Relaxed point defects in CuGaOS (P21/c)

Each is one defect in a periodic cell, named by the atoms that it adds and removes. Nearby atoms may have rearranged, and its site needn't be the most stable one. Unless it was free, the lattice is the bulk crystal's, which may come from another functional.

One interstitial H atom (Cu16Ga16HO16S16, charge +1), loosely relaxed in r2SCAN:
65
Lattice="0 10.508 0 8.5968 5.254 -5.4468 -0.1543 0 -11.7668" pbc="T T T"
Cu 8.294 14.389 -17.109
S 7.247 5.356 -15.716
S 7.172 10.571 -15.742
Cu 8.384 9.088 -14.456
Cu 8.397 14.33 -14.305
Cu 8.06 6.307 -13.857
O 4.489 4.261 -13.779
O 4.394 9.507 -13.783
Ga 3.262 5.698 -13.518
Ga 3.207 10.975 -13.516
S 7.276 12.992 -12.845
S 7.279 8.032 -12.743
Ga 5.112 8.357 -12.535
Ga 5.179 13.585 -12.543
O 3.941 6.885 -12.271
O 3.94 12.147 -12.288
Cu 0.013 6.519 -11.841
H 1.408 3.753 -11.414
Cu 8.334 14.332 -11.331
Cu 8.39 9.19 -11.128
O 4.523 3.66 -10.84
O 4.482 8.912 -10.827
Ga 3.355 2.198 -10.586
Ga 3.303 7.442 -10.563
S 1.172 2.743 -10.513
S 1.155 7.854 -10.322
S 7.348 5.297 -9.895
S 7.294 10.628 -9.77
Ga 5.222 4.832 -9.576
Ga 5.178 10.068 -9.561
O 3.99 6.267 -9.316
O 3.941 11.525 -9.325
Cu 0.222 6.461 -8.813
Cu 8.45 14.445 -8.391
Cu 8.422 9.217 -8.287
O 4.547 4.233 -7.904
O 4.469 9.5 -7.893
Ga 3.305 5.661 -7.642
Ga 3.278 10.961 -7.631
S 1.214 5.036 -7.381
S 1.17 10.424 -7.375
S 7.211 7.663 -7.107
S 7.361 13.125 -6.886
Ga 5.126 8.318 -6.639
Ga 5.224 13.567 -6.649
O 3.946 6.851 -6.382
O 3.996 12.132 -6.39
Cu 0.166 6.499 -5.984
Cu 0.21 1.308 -5.868
Cu 7.611 9.235 -5.665
O 4.59 3.652 -4.953
O 4.467 8.899 -4.948
Ga 3.362 2.219 -4.7
Ga 3.293 7.418 -4.69
S 1.248 2.707 -4.373
S 1.165 7.824 -4.402
Ga 5.264 4.838 -3.71
Ga 5.182 10.068 -3.708
O 4.046 6.278 -3.444
O 4.018 11.543 -3.444
Cu 0.33 1.182 -3.01
Cu 0.147 6.517 -2.816
S 1.328 5.09 -1.4
S 1.268 10.408 -1.408
Cu 0.008 1.385 -0.109

One interstitial H atom (Cu16Ga16HO16S16, charge -1), loosely relaxed in r2SCAN:
65
Lattice="0 10.508 0 8.5968 5.254 -5.4468 -0.1543 0 -11.7668" pbc="T T T"
Cu 8.242 9.23 -17.068
S 7.108 10.654 -15.769
S 7.105 5.381 -15.717
Cu 8.318 14.536 -14.283
Cu 8.45 6.583 -14.139
O 4.343 4.128 -13.723
O 4.345 9.435 -13.698
Ga 3.121 5.581 -13.463
Ga 3.156 10.888 -13.467
S 7.18 8.017 -12.899
S 7.211 13.122 -12.814
Ga 5.079 13.508 -12.451
Ga 5.048 8.236 -12.432
O 3.911 6.749 -12.29
O 3.859 12.062 -12.217
Cu 0.007 1.426 -11.847
Cu 0.04 6.705 -11.757
Cu 8.225 9.356 -11.439
Cu 8.325 14.448 -11.286
O 4.346 8.698 -10.759
O 4.507 3.527 -10.716
H 2.447 5.419 -10.715
Ga 3.118 7.022 -10.553
Ga 3.23 2.114 -10.51
S 1.149 8.109 -10.307
S 1.099 2.559 -10.191
S 7.238 5.363 -9.901
S 7.136 10.589 -9.896
Cu 1.356 4.757 -9.765
Ga 5.053 9.883 -9.562
Ga 5.155 4.775 -9.49
O 3.881 11.393 -9.294
O 4.164 6.365 -9.112
Cu -0.116 6.663 -8.969
Cu 8.308 9.237 -8.473
Cu 8.352 14.488 -8.454
O 4.464 4.156 -7.826
O 4.458 9.415 -7.805
Ga 3.32 5.67 -7.562
Ga 3.246 10.868 -7.59
S 1.163 5.194 -7.515
S 1.111 10.453 -7.289
S 7.317 7.886 -6.9
S 7.308 13.131 -6.921
Ga 5.175 8.261 -6.552
Ga 5.166 13.488 -6.583
O 4.003 6.785 -6.26
O 3.951 12.043 -6.34
Cu 0.114 6.62 -6.061
Cu -0.038 1.526 -6.048
Cu 8.363 14.535 -5.417
O 4.529 3.541 -4.883
O 4.529 8.821 -4.846
Ga 3.273 2.115 -4.651
Ga 3.3 7.386 -4.606
S 1.167 2.735 -4.496
S 1.154 7.855 -4.435
Ga 5.182 4.739 -3.634
Ga 5.221 10.017 -3.599
O 3.924 6.148 -3.39
O 3.959 11.455 -3.394
Cu 0.079 1.369 -3.031
Cu -0.016 6.545 -2.986
S 1.109 5.196 -1.493
S 1.155 10.484 -1.522

One interstitial Li atom (Cu16Ga16LiO16S16, charge +1), loosely relaxed in r2SCAN:
65
Lattice="0 10.508 0 8.5968 5.254 -5.4468 -0.1543 0 -11.7668" pbc="T T T"
S 7.211 5.364 -15.74
S 7.195 10.599 -15.726
Cu 8.256 14.48 -14.256
Cu 8.146 9.203 -14.203
O 4.435 4.28 -13.793
O 4.424 9.504 -13.789
Ga 3.223 5.736 -13.56
Ga 3.188 10.941 -13.557
S 7.228 7.762 -12.762
S 7.227 13.094 -12.778
Ga 5.092 13.576 -12.565
Ga 5.125 8.341 -12.542
O 3.867 6.933 -12.304
O 3.898 12.109 -12.312
Cu 0.082 1.345 -11.784
Cu 0.045 6.576 -11.814
Cu 8.251 9.139 -11.269
Cu 8.254 14.44 -11.257
O 4.422 3.623 -10.865
O 4.52 8.89 -10.809
Ga 3.257 2.128 -10.616
Ga 3.251 7.52 -10.6
S 1.158 2.734 -10.282
S 1.097 7.922 -10.279
Li 1.849 5.067 -10.243
S 7.229 5.381 -9.838
S 7.318 10.6 -9.815
Ga 5.126 4.786 -9.614
Ga 5.2 10.085 -9.563
O 3.648 6.049 -9.49
O 3.953 11.513 -9.34
Cu 0.08 1.316 -8.829
Cu 0.038 6.56 -8.772
Cu 8.338 14.484 -8.388
Cu 8.388 9.203 -8.336
O 4.529 4.273 -7.881
O 4.502 9.496 -7.902
Ga 3.274 5.669 -7.615
Ga 3.285 10.949 -7.643
S 1.167 10.427 -7.37
S 1.151 5.148 -7.346
S 7.303 7.77 -6.94
S 7.322 13.06 -6.933
Ga 5.203 8.339 -6.646
Ga 5.206 13.577 -6.646
O 3.957 6.905 -6.438
O 3.977 12.138 -6.405
Cu 0.2 1.317 -5.884
Cu 0.122 6.593 -5.906
Cu 8.214 9.107 -5.395
Cu 8.315 14.397 -5.395
O 4.554 3.65 -4.957
O 4.537 8.906 -4.965
Ga 3.329 2.206 -4.71
Ga 3.308 7.464 -4.728
S 1.21 2.713 -4.4
S 1.19 7.952 -4.405
Ga 5.243 4.841 -3.722
Ga 5.217 10.078 -3.713
O 4.02 6.288 -3.489
O 4.016 11.53 -3.466
Cu 0.213 1.282 -2.948
Cu 0.222 6.537 -2.904
S 1.294 5.135 -1.407
S 1.241 10.41 -1.445

One interstitial Ag atom (AgCu16Ga16O16S16, charge +1), loosely relaxed in r2SCAN:
65
Lattice="0 10.508 0 8.5968 5.254 -5.4468 -0.1543 0 -11.7668" pbc="T T T"
S 7.226 5.343 -15.742
S 7.168 10.622 -15.73
Cu 8.224 9.189 -14.26
Cu 8.276 14.466 -14.251
O 4.458 4.273 -13.789
O 4.42 9.511 -13.798
Ga 3.255 5.737 -13.553
Ga 3.207 10.961 -13.536
S 7.25 7.819 -12.764
S 7.251 13.064 -12.802
Ga 5.136 8.361 -12.552
Ga 5.129 13.585 -12.551
O 3.913 6.925 -12.297
O 3.933 12.122 -12.295
Cu -0.007 1.324 -11.856
Cu 0.06 6.586 -11.833
Cu 8.301 9.161 -11.258
Cu 8.315 14.408 -11.283
O 4.455 3.658 -10.856
O 4.514 8.928 -10.838
Ga 3.301 2.153 -10.598
Ga 3.297 7.505 -10.591
Ag 1.724 5.029 -10.505
S 1.142 2.559 -10.308
S 1.143 7.969 -10.29
S 7.297 5.35 -9.862
S 7.312 10.625 -9.844
Ga 5.19 4.806 -9.593
Ga 5.203 10.089 -9.572
O 3.893 6.214 -9.38
O 3.99 11.539 -9.318
Cu 0.01 1.282 -8.776
Cu 0.131 6.532 -8.817
Cu 8.38 9.215 -8.387
Cu 8.402 14.466 -8.401
O 4.537 4.245 -7.898
O 4.505 9.497 -7.91
Ga 3.315 5.678 -7.625
Ga 3.3 10.954 -7.64
S 1.187 10.416 -7.362
S 1.195 5.136 -7.335
S 7.292 7.775 -7.002
S 7.334 13.082 -6.935
Ga 5.192 8.335 -6.654
Ga 5.212 13.568 -6.649
O 3.99 6.881 -6.404
O 3.993 12.128 -6.389
Cu 0.197 1.331 -5.91
Cu 0.166 6.598 -5.94
Cu 8.06 9.082 -5.39
Cu 8.351 14.388 -5.395
O 4.562 3.66 -4.964
O 4.525 8.922 -4.975
Ga 3.336 2.223 -4.707
Ga 3.332 7.458 -4.713
S 1.215 2.703 -4.403
S 1.21 7.929 -4.41
Ga 5.258 4.836 -3.719
Ga 5.195 10.097 -3.722
O 4.064 6.299 -3.473
O 4.012 11.553 -3.454
Cu 0.23 1.251 -2.958
Cu 0.163 6.541 -2.916
S 1.305 5.147 -1.489
S 1.266 10.397 -1.448

One interstitial Ag atom (AgCu16Ga16O16S16, charge -1), loosely relaxed in r2SCAN:
65
Lattice="0 10.508 0 8.5968 5.254 -5.4468 -0.1543 0 -11.7668" pbc="T T T"
Cu 8.328 9.222 -17.063
Cu 8.384 14.527 -17.094
S 7.167 10.719 -15.784
S 7.204 5.418 -15.748
Cu 8.377 9.366 -14.328
Cu 8.353 14.519 -14.347
O 4.414 4.166 -13.915
O 4.425 9.481 -13.79
Ga 3.263 5.624 -13.548
Ga 3.22 10.936 -13.522
S 7.267 7.932 -12.906
S 7.222 13.224 -12.801
Ga 5.134 8.289 -12.561
Ga 5.051 13.618 -12.535
O 3.945 6.83 -12.33
O 3.936 12.082 -12.269
Cu 0.113 1.367 -11.833
Cu 0.134 6.672 -11.824
Cu 8.494 9.21 -11.442
O 4.038 3.94 -11.15
Cu 8.15 14.542 -11.136
O 4.508 8.808 -10.855
Ga 3.26 2.25 -10.601
Ga 3.342 7.309 -10.586
S 1.238 7.962 -10.305
S 1.107 2.636 -10.218
S 7.186 5.634 -9.861
S 7.303 10.386 -9.85
Ga 5.124 4.467 -9.589
Ga 5.103 10.039 -9.623
Ag 6.37 12.775 -9.626
O 3.746 11.369 -9.43
O 4.003 6.168 -9.326
Cu -0.026 6.686 -8.891
Cu 0.088 1.263 -8.728
Cu 8.263 14.62 -8.488
O 4.51 9.477 -7.907
O 4.33 4.199 -7.792
Ga 3.243 10.894 -7.667
Ga 3.289 5.726 -7.649
S 1.119 5.387 -7.369
S 1.153 10.341 -7.288
S 7.41 13.221 -6.851
S 7.367 7.912 -6.843
Ga 5.197 13.5 -6.727
Ga 5.22 8.33 -6.641
O 3.992 6.899 -6.394
O 4.007 12.027 -6.408
Cu 0.03 1.346 -5.978
Cu -0.03 6.727 -5.86
O 4.616 3.561 -4.991
O 4.562 8.897 -4.942
Ga 3.361 2.167 -4.73
Ga 3.338 7.449 -4.701
S 1.243 2.714 -4.479
S 1.224 7.957 -4.373
Ga 5.259 4.794 -3.786
Ga 5.245 10.078 -3.701
O 4.037 6.241 -3.488
O 4.008 11.508 -3.453
Cu 0.114 1.355 -2.951
Cu -0.033 3.955 -2.879
Cu 0.141 6.613 -2.888
S 1.283 5.188 -1.451
S 1.247 10.453 -1.525

One interstitial Ag atom (AgCu16Ga16O16S16, atomic moments summing to 0.7 μB), loosely relaxed in r2SCAN:
65
Lattice="0 10.508 0 8.5968 5.254 -5.4468 -0.1543 0 -11.7668" pbc="T T T"
S 7.197 5.38 -15.756
S 7.165 10.688 -15.76
Cu 8.31 9.312 -14.301
Cu 8.347 14.502 -14.322
O 4.401 4.196 -13.864
O 4.405 9.465 -13.803
Ga 3.231 5.661 -13.554
Ga 3.21 10.92 -13.529
S 7.244 7.885 -12.857
S 7.229 13.155 -12.821
Ga 5.11 8.293 -12.557
Ga 5.067 13.582 -12.557
O 3.92 6.83 -12.302
O 3.915 12.082 -12.277
Cu 0.055 1.387 -11.825
Cu 0.1 6.627 -11.836
Cu 8.438 9.189 -11.386
Cu 8.183 14.516 -11.229
O 4.239 3.783 -10.991
O 4.446 8.859 -10.869
Ga 3.209 2.206 -10.619
Ga 3.279 7.369 -10.592
S 1.091 2.672 -10.255
S 1.169 7.942 -10.315
S 7.248 5.563 -9.866
S 7.273 10.44 -9.867
Ga 5.145 4.689 -9.583
Ga 5.107 10.032 -9.618
Ag 6.563 12.894 -9.638
O 3.911 11.51 -9.371
O 3.973 6.232 -9.323
Cu 0.017 6.631 -8.852
Cu 0.041 1.289 -8.786
Cu 8.511 9.23 -8.365
Cu 8.333 14.593 -8.424
O 4.406 4.208 -7.86
O 4.475 9.479 -7.922
Ga 3.272 10.942 -7.659
Ga 3.281 5.705 -7.642
S 1.135 5.281 -7.368
S 1.168 10.386 -7.35
S 7.335 7.89 -6.895
S 7.363 13.144 -6.874
Ga 5.194 8.328 -6.665
Ga 5.187 13.541 -6.676
O 3.99 6.877 -6.396
O 4 12.072 -6.388
Cu 0.102 1.349 -5.983
Cu 0.084 6.698 -5.903
Cu 8.479 14.481 -5.373
Cu 8.385 9.208 -5.336
O 4.562 3.613 -4.976
O 4.557 8.902 -4.965
Ga 3.345 2.18 -4.705
Ga 3.349 7.451 -4.705
S 1.219 2.694 -4.46
S 1.236 7.977 -4.398
Ga 5.247 4.811 -3.752
Ga 5.233 10.074 -3.709
O 4.034 6.263 -3.473
O 4.008 11.514 -3.447
Cu 0.132 1.366 -2.929
Cu 0.259 6.584 -2.911
S 1.235 10.457 -1.488
S 1.272 5.148 -1.449

One interstitial Mg atom (Cu16Ga16MgO16S16, charge +2), loosely relaxed in r2SCAN:
65
Lattice="0 10.508 0 8.5968 5.254 -5.4468 -0.1543 0 -11.7668" pbc="T T T"
Cu 8.262 9.223 -17.092
S 7.217 5.393 -15.874
S 7.234 10.609 -15.63
Cu 8.365 14.443 -14.52
O 4.546 4.25 -13.736
O 4.351 9.36 -13.737
Ga 3.147 5.648 -13.514
Ga 5.006 12.882 -13.519
Ga 3.106 10.74 -13.351
S 7.217 7.613 -12.945
S 7.118 13.343 -12.92
Ga 5.153 8.237 -12.47
O 3.939 11.993 -12.247
O 4.152 6.543 -12.143
Mg 5.633 4.876 -12.048
Cu 0.145 1.409 -11.882
Cu 8.503 12.092 -11.616
Cu 8.119 9.095 -11.466
O 4.427 8.801 -10.823
O 4.571 3.776 -10.736
Ga 3.466 2.295 -10.589
Ga 3.311 7.291 -10.49
S 1.265 2.69 -10.376
S 1.158 7.792 -10.406
S 7.208 10.569 -10.031
S 7.125 5.477 -9.949
Ga 5.113 10.031 -9.583
Ga 5.136 4.747 -9.272
O 3.993 11.553 -9.291
O 3.964 6.258 -9.121
Cu 0.248 1.225 -9.012
Cu -0.101 3.86 -8.854
Cu 0.132 6.623 -8.745
Cu 8.164 9.135 -8.565
Cu 8.231 14.472 -8.563
O 4.483 9.471 -7.88
O 4.426 4.202 -7.649
Ga 3.334 10.961 -7.599
Ga 3.226 5.694 -7.464
S 1.198 10.346 -7.461
S 1.099 5.179 -7.278
S 7.306 13.07 -7
S 7.315 7.914 -6.873
Ga 5.168 8.342 -6.583
Ga 5.213 13.493 -6.499
O 3.966 6.895 -6.265
Cu 0.461 1.509 -6.164
O 4.022 12.02 -6.232
Cu 0.181 9.489 -5.579
Cu 8.384 14.363 -5.438
O 4.482 8.99 -4.885
O 4.585 3.583 -4.809
Ga 3.349 2.159 -4.57
Ga 3.289 7.519 -4.611
S 1.215 2.657 -4.425
S 1.104 7.794 -4.422
Ga 5.253 4.935 -3.733
Ga 5.309 10.005 -3.581
O 4.011 6.325 -3.37
O 4.246 11.721 -3.113
Cu 0.036 1.33 -2.993
Cu -0.003 6.384 -2.977
S 1.213 5.047 -1.568
S 1.116 10.377 -1.565
Cu 0.218 6.548 -0.193

One interstitial Cl atom (ClCu16Ga16O16S16, charge -1), loosely relaxed in r2SCAN:
65
Lattice="0 10.508 0 8.5968 5.254 -5.4468 -0.1543 0 -11.7668" pbc="T T T"
S 7.22 10.59 -15.866
S 7.145 5.356 -15.7
Cu 8.389 9.155 -14.483
Cu 8.323 14.42 -14.309
O 4.466 9.606 -13.743
O 4.444 4.246 -13.625
Ga 3.154 10.976 -13.552
Ga 3.185 5.677 -13.371
S 7.239 12.964 -12.912
S 7.273 7.988 -12.838
Ga 5.135 8.42 -12.499
Ga 5.155 13.488 -12.448
O 3.924 7.007 -12.318
O 3.792 12.163 -12.295
Cu 0.102 6.714 -11.862
Cu 8.186 14.343 -11.353
Cu 8.352 9.28 -11.288
O 4.485 8.917 -10.797
Cl 2.69 4.966 -10.737
O 4.848 3.227 -10.603
Ga 3.263 2.158 -10.529
Ga 3.326 7.382 -10.52
S 1.051 2.347 -10.326
S 1.187 8.036 -10.332
S 7.19 5.348 -9.995
S 7.199 10.684 -9.915
Ga 5.054 4.815 -9.604
Ga 5.137 10.046 -9.504
O 3.846 11.421 -9.289
O 4.257 6.579 -9.076
Cu 0.093 6.519 -9.001
Cu -0.027 1.194 -8.675
Cu 8.258 9.248 -8.477
Cu 8.222 14.431 -8.543
O 4.447 4.27 -7.881
O 4.511 9.512 -7.782
Ga 3.331 5.795 -7.606
Ga 3.241 10.919 -7.584
S 1.209 5.179 -7.478
S 1.147 10.36 -7.258
S 7.308 7.841 -6.963
S 7.276 13.143 -6.926
Ga 5.188 8.292 -6.571
Ga 5.147 13.617 -6.625
O 3.922 12.17 -6.392
O 3.998 6.847 -6.249
Cu 0.08 1.407 -5.961
Cu 0.226 6.609 -6.035
Cu 8.523 9.123 -5.458
Cu 8.348 14.483 -5.407
O 4.518 3.653 -4.901
O 4.57 8.875 -4.855
Ga 3.286 2.219 -4.693
Ga 3.338 7.434 -4.575
S 1.194 7.935 -4.466
S 1.166 2.717 -4.417
Ga 5.265 10.129 -3.679
Ga 5.199 4.788 -3.59
O 4.003 11.55 -3.466
O 3.98 6.223 -3.343
Cu 0.02 1.255 -3.049
Cu 0.037 6.599 -3.034
S 1.15 5.242 -1.598
S 1.209 10.335 -1.638
Cu 0.156 1.251 -0.243

One interstitial Cl atom (ClCu16Ga16O16S16, charge +1), loosely relaxed in r2SCAN:
65
Lattice="0 10.508 0 8.5968 5.254 -5.4468 -0.1543 0 -11.7668" pbc="T T T"
Cu 8.358 14.311 -17.106
S 7.16 10.612 -15.777
S 7.257 5.228 -15.717
Cu 8.255 9.087 -14.371
Cu 8.257 14.221 -14.216
Cu 8.214 6.301 -13.971
O 4.633 4.443 -13.883
O 4.504 9.792 -13.6
Ga 3.135 11.136 -13.576
Ga 3.412 5.832 -13.528
S 7.216 7.905 -12.746
O 3.502 12.722 -12.666
S 7.152 12.888 -12.722
Ga 5.136 3.246 -12.589
Ga 5.127 8.516 -12.419
O 3.85 7.117 -12.301
Cu 0.117 1.165 -11.709
Ga 2.488 3.454 -11.554
Cu 8.228 14.31 -11.304
O 4.234 4.208 -11.189
O 4.579 8.858 -10.632
Cl 4.066 11.834 -10.598
Ga 3.261 7.501 -10.523
S 1.099 7.804 -10.288
S 1.086 2.529 -10.143
S 7.238 5.31 -9.9
Ga 5.079 4.89 -9.675
S 7.501 10.274 -9.706
O 3.946 6.348 -9.252
Ga 5.445 9.73 -9.26
O 4.453 11.394 -9.005
Cu 0.057 6.398 -8.824
Cu 8.318 11.894 -8.457
Cu 8.286 14.509 -8.378
O 4.498 4.204 -7.993
O 4.518 9.316 -7.692
Ga 3.326 5.671 -7.593
Ga 3.315 10.791 -7.531
S 1.202 5.128 -7.368
S 1.178 10.309 -7.369
S 7.348 7.66 -6.899
S 7.336 13.098 -6.859
Ga 5.164 13.522 -6.749
Ga 5.273 8.193 -6.434
O 3.977 12.087 -6.397
O 4.014 6.775 -6.273
Cu 0.205 1.208 -5.884
Cu -0.052 3.821 -5.893
Cu 0.233 6.528 -5.894
O 4.521 3.695 -5.071
Cu 7.992 8.774 -5.097
O 4.512 8.882 -4.836
Ga 3.338 2.232 -4.745
Ga 3.233 7.477 -4.689
S 1.222 2.64 -4.367
S 1.129 7.9 -4.334
Ga 5.234 4.911 -3.873
Ga 5.206 10.116 -3.633
O 4.04 6.352 -3.489
O 3.991 11.548 -3.513
Cu 0.237 1.197 -2.946
Cu 0.061 3.98 -2.559
S 1.28 10.33 -1.457
S 1.576 4.979 -1.199
Cu 0.162 6.409 -0.135

One interstitial Al atom (AlCu16Ga16O16S16, charge +3), loosely relaxed in r2SCAN:
65
Lattice="0 10.508 0 8.5968 5.254 -5.4468 -0.1543 0 -11.7668" pbc="T T T"
Cu 8.405 14.06 -16.954
S 7.393 5.307 -15.839
S 7.143 10.445 -15.625
Cu 8.132 14.33 -14.316
O 4.637 4.294 -13.868
Cu 8.11 6.303 -13.901
O 4.356 9.556 -13.817
Ga 3.445 5.734 -13.611
Ga 3.226 11.066 -13.492
S 7.274 7.998 -12.772
S 7.349 13.004 -12.704
Ga 5.133 8.433 -12.592
Ga 5.245 13.64 -12.583
O 4.033 6.906 -12.328
O 3.965 12.256 -12.295
Cu 0.049 1.657 -11.821
Al 0.944 5.107 -11.224
Cu 8.434 14.331 -11.173
Cu 8.263 9.046 -11.053
O 4.587 3.797 -10.915
O 4.428 9.006 -10.904
Ga 3.389 2.372 -10.608
Ga 3.434 7.443 -10.62
S 1.192 7.283 -10.485
S 1.23 3.01 -10.375
S 7.481 5.339 -9.769
S 7.287 10.601 -9.742
Ga 5.343 4.889 -9.609
Ga 5.125 10.171 -9.632
O 3.922 11.64 -9.368
O 4.118 6.343 -9.327
Cu -0.021 4.05 -8.669
Cu 0.446 6.702 -8.45
Cu 8.273 9.087 -8.32
O 4.544 4.241 -8.005
O 4.442 9.561 -7.98
Ga 3.365 5.695 -7.701
Ga 3.238 11.019 -7.689
S 1.178 10.305 -7.461
S 1.317 5.085 -7.158
S 7.151 7.582 -7.077
S 7.353 13.295 -7.024
Ga 5.067 8.365 -6.747
Ga 5.172 13.596 -6.732
O 3.944 6.892 -6.43
O 3.986 12.153 -6.426
Cu 0.239 1.176 -5.926
Cu 0.152 6.478 -5.771
Cu 7.404 11.623 -5.676
Cu 7.494 9.056 -5.55
O 4.619 3.685 -5.02
O 4.43 8.954 -5.04
Ga 3.375 2.272 -4.731
Ga 3.329 7.42 -4.723
S 1.232 2.616 -4.412
S 1.228 7.791 -4.239
Ga 5.391 4.855 -3.814
Ga 5.049 10.077 -3.756
O 4.208 6.322 -3.52
O 4.035 11.617 -3.446
Cu 0.236 9.358 -2.863
Cu 0.54 1.31 -2.762
Cu 0.068 6.434 -2.648
S 1.502 4.984 -1.652
S 1.34 10.464 -1.14

One interstitial Al atom (AlCu16Ga16O16S16, charge +1), loosely relaxed in r2SCAN:
65
Lattice="0 10.508 0 8.5968 5.254 -5.4468 -0.1543 0 -11.7668" pbc="T T T"
Cu 8.184 9.221 -16.958
S 7.253 5.31 -15.786
S 7.121 10.832 -15.795
Cu 8.298 9.424 -14.4
Cu 8.426 14.505 -14.335
O 4.44 4.136 -13.87
O 4.389 9.446 -13.835
Ga 3.297 5.615 -13.556
Ga 3.198 10.896 -13.547
S 7.294 8.077 -12.839
S 7.22 13.199 -12.806
Ga 5.128 8.298 -12.582
Ga 5.04 13.535 -12.527
O 3.983 6.811 -12.339
O 3.9 12.028 -12.266
Cu 8.51 9.395 -11.304
Cu 8.135 14.528 -11.177
O 4.151 3.748 -11.02
O 4.476 8.814 -10.874
Ga 3.125 2.188 -10.648
Ga 3.339 7.283 -10.61
S 1.209 7.922 -10.387
S 1.015 2.591 -10.203
S 7.216 5.593 -9.856
S 7.194 10.602 -9.806
Ga 5.192 4.448 -9.59
Ga 5.023 10.039 -9.639
O 4.023 6.126 -9.375
O 3.824 11.492 -9.389
Al 6.819 12.909 -9.416
Cu 0.057 6.691 -8.875
Cu -0.078 1.281 -8.646
Cu 8.54 14.677 -8.548
Cu 8.535 9.397 -8.396
O 4.423 9.476 -7.94
O 4.404 4.164 -7.838
Ga 3.331 5.694 -7.692
Ga 3.218 10.937 -7.659
S 1.163 5.322 -7.419
S 1.131 10.368 -7.271
S 7.366 13.107 -7.056
S 7.343 8.048 -6.906
Ga 5.183 8.344 -6.695
Ga 5.178 13.508 -6.662
O 4.025 6.862 -6.424
O 3.988 12.053 -6.396
Cu -0.002 1.438 -6.004
Cu 0.124 6.805 -6.006
O 4.619 3.548 -4.955
O 4.569 8.888 -4.975
Ga 3.319 2.18 -4.712
Ga 3.434 7.399 -4.709
S 1.207 2.747 -4.482
S 1.28 7.902 -4.379
Ga 5.313 4.744 -3.742
Ga 5.22 10.09 -3.734
O 4.103 6.205 -3.484
O 3.956 11.487 -3.471
Cu 0.018 1.51 -2.94
Cu 0.874 6.573 -2.72
S 1.197 10.563 -1.533
S 1.373 4.988 -1.319
Cu 0.26 6.639 -0.174
Cu 0.077 1.438 -0.089
Cu 0.023 9.235 -0.015

One interstitial Al atom (AlCu16Ga16O16S16, charge +2, atomic moments summing to 0.6 μB), loosely relaxed in r2SCAN:
65
Lattice="0 10.508 0 8.5968 5.254 -5.4468 -0.1543 0 -11.7668" pbc="T T T"
S 7.189 10.469 -15.877
S 7.224 5.47 -15.683
Cu 8.313 9.381 -14.219
Cu 8.379 14.535 -14.242
O 4.485 4.252 -13.76
O 4.452 9.521 -13.786
Ga 3.289 5.694 -13.487
Ga 3.256 10.984 -13.506
S 7.27 12.952 -12.987
S 7.274 7.916 -12.779
Ga 5.136 8.366 -12.526
Ga 5.206 13.581 -12.529
O 3.933 6.907 -12.265
O 3.984 12.131 -12.264
Cu -0.121 6.744 -11.766
Cu 8.243 14.29 -11.422
Cu 8.185 9.16 -11.159
O 4.519 3.664 -10.835
O 4.499 8.936 -10.83
Al 1.32 4.833 -10.731
Ga 3.375 2.172 -10.573
Ga 3.322 7.464 -10.554
S 1.146 2.52 -10.441
S 1.171 8.065 -10.327
S 7.369 5.274 -9.963
S 7.301 10.61 -9.721
Ga 5.25 4.845 -9.588
Ga 5.178 10.064 -9.533
O 4.081 6.341 -9.287
O 3.987 11.538 -9.289
Cu 0.633 6.524 -8.829
Cu 0.03 1.413 -8.735
Cu 8.503 14.469 -8.467
Cu 8.395 9.175 -8.231
O 4.548 4.232 -7.925
O 4.462 9.491 -7.876
Ga 3.352 5.682 -7.656
Ga 3.298 10.971 -7.605
S 1.245 5.044 -7.276
S 1.174 10.505 -7.301
S 7.141 7.534 -7.232
S 7.36 13.225 -6.913
Ga 5.114 8.294 -6.638
Ga 5.206 13.589 -6.638
O 3.936 6.835 -6.353
O 4.012 12.142 -6.361
Cu 0.042 6.507 -6.004
Cu 0.209 1.426 -5.822
Cu 7.559 8.978 -5.673
Cu 8.337 14.573 -5.368
O 4.604 3.676 -4.943
O 4.445 8.884 -4.948
Ga 3.371 2.245 -4.675
Ga 3.269 7.404 -4.67
S 1.272 2.835 -4.36
S 1.128 7.773 -4.427
Ga 5.276 4.853 -3.69
Ga 5.158 10.059 -3.733
O 4.011 6.262 -3.42
O 4.061 11.562 -3.439
Cu 0.448 1.182 -3.1
Cu 0.071 6.539 -2.783
S 1.309 10.38 -1.477
S 1.295 5.128 -1.323
Cu 0.065 1.415 -0.289
